Relaxed point defects in CoP3 (Im-3)

Each is one defect in a periodic cell, named by the atoms that it adds and removes. Nearby atoms may have rearranged, and its site needn't be the most stable one. Unless it was free, the lattice is the bulk crystal's, which may come from another functional.

One interstitial B atom (BCo16P48), relaxed in r2SCAN with the lattice free:
65
Lattice="7.7 7.6934 0.0135 7.6865 0 -7.6898 -7.7 7.6934 -0.0135" pbc="T T T"
P 6.538 4.967 -7.688
P 6.538 10.424 -7.688
P 2.707 7.695 -6.689
P 10.324 7.695 -6.589
P 12.666 7.695 -6.579
P 3.807 2.727 -6.539
P 3.813 4.966 -6.544
P 11.507 4.971 -6.525
P 5.038 7.695 -6.512
P 3.813 10.425 -6.544
Co 5.732 1.92 -5.781
Co 5.736 5.747 -5.752
Co 1.901 5.781 -5.823
Co 9.575 5.767 -5.788
Co 1.901 9.61 -5.823
Co 5.736 9.644 -5.752
Co 9.575 9.623 -5.788
Co 5.732 13.471 -5.781
P -0.031 6.58 -5.087
P -0.031 8.811 -5.087
P 6.488 3.824 -4.968
P 8.83 3.835 -4.988
P 1.13 3.863 -5.002
P 7.656 6.574 -5.024
P 7.656 8.817 -5.024
P 6.488 11.566 -4.968
P 2.698 6.53 -3.886
P 10.36 6.52 -3.869
P 2.698 8.861 -3.886
P 10.36 8.871 -3.869
P 4.887 1.136 -3.812
P 4.934 6.518 -3.847
P 4.934 8.872 -3.847
P 4.887 14.254 -3.812
P 1.14 3.857 -2.759
P 0.007 6.57 -2.763
P 0.007 8.821 -2.763
P 1.14 11.533 -2.759
P 6.499 3.835 -2.723
P 7.66 6.574 -2.684
P 7.66 8.816 -2.684
P 6.499 11.556 -2.723
Co 1.878 1.939 -1.962
Co 1.897 5.771 -1.956
Co 1.897 9.62 -1.956
Co 1.878 13.452 -1.962
Co -1.941 5.804 -1.933
Co 5.738 5.766 -1.929
B -3.08 7.695 -1.87
Co -1.941 9.586 -1.933
Co 5.738 9.624 -1.929
P -4.978 7.695 -1.266
P 3.813 2.715 -1.173
P 3.818 4.959 -1.184
P 3.818 10.432 -1.184
P 3.813 12.676 -1.173
P 2.644 7.695 -1.141
P 4.982 7.695 -1.127
P -1.562 7.695 -0.715
P -1.151 2.655 -0.016
P 1.091 2.673 -0.033
P 1.087 5.017 -0.024
P 1.087 10.374 -0.024
P -1.151 12.736 -0.016
P 1.091 12.717 -0.033

One interstitial N atom (Co16NP48, net moment 0.9 μB), relaxed in r2SCAN with the lattice free:
65
Lattice="-7.6797 0 7.6568 0.0455 7.7117 7.7023 -0.0455 7.7117 -7.7023" pbc="T T T"
P -0.049 6.526 -5.021
P -0.035 8.79 -5.034
Co -1.933 5.771 -1.96
Co -1.924 9.631 -1.939
P -5.024 7.676 -1.15
P -2.682 7.692 -1.144
P -1.116 2.679 -0.039
P -1.116 5.016 -0.039
P -1.121 10.386 0.004
P -1.121 12.732 0.004
P -3.84 2.724 1.131
P -3.84 4.971 1.131
P -5.03 7.692 1.087
P -2.689 7.679 1.092
P -3.901 10.427 1.11
Co -1.914 1.928 1.902
Co -5.779 5.771 1.892
Co -1.914 5.767 1.902
Co -5.79 9.626 1.881
Co -1.986 9.607 1.89
Co -1.986 13.511 1.89
P -1.146 3.847 2.716
P 0.011 6.617 2.669
P -0.004 8.88 2.681
P -6.54 11.559 2.682
P -6.239 3.847 2.809
P -2.114 11.559 2.769
P -4.956 1.128 3.816
P -2.709 1.189 3.831
P -2.709 6.506 3.831
P -4.956 6.567 3.816
P -2.715 8.822 3.834
P -4.958 8.89 3.813
P -4.958 14.228 3.813
P -2.715 14.296 3.834
N -7.489 3.847 4.068
P -1.371 11.559 4.763
P -6.016 3.847 4.933
P -6.515 11.559 4.925
P -1.121 3.847 4.964
P -7.668 6.555 4.975
P -7.682 8.802 4.973
Co -5.753 9.64 5.738
Co -1.887 9.636 5.742
Co -5.753 13.478 5.738
Co -5.694 1.89 5.764
Co -5.694 5.805 5.764
Co -1.878 5.775 5.763
P -3.784 2.717 6.502
P -3.784 4.978 6.502
P -3.822 10.438 6.495
P -3.822 12.68 6.495
P -4.978 7.731 6.553
P -2.636 7.714 6.558
P -6.553 2.668 7.651
P -6.553 5.027 7.651
P -6.557 10.388 7.674
P -6.557 12.73 7.674
P -3.856 4.979 8.812
P -4.984 7.714 8.789
P -2.644 7.728 8.795
Co -5.745 5.781 9.583
Co -5.733 9.635 9.594
P -7.636 6.605 12.676
P -7.623 8.852 12.677
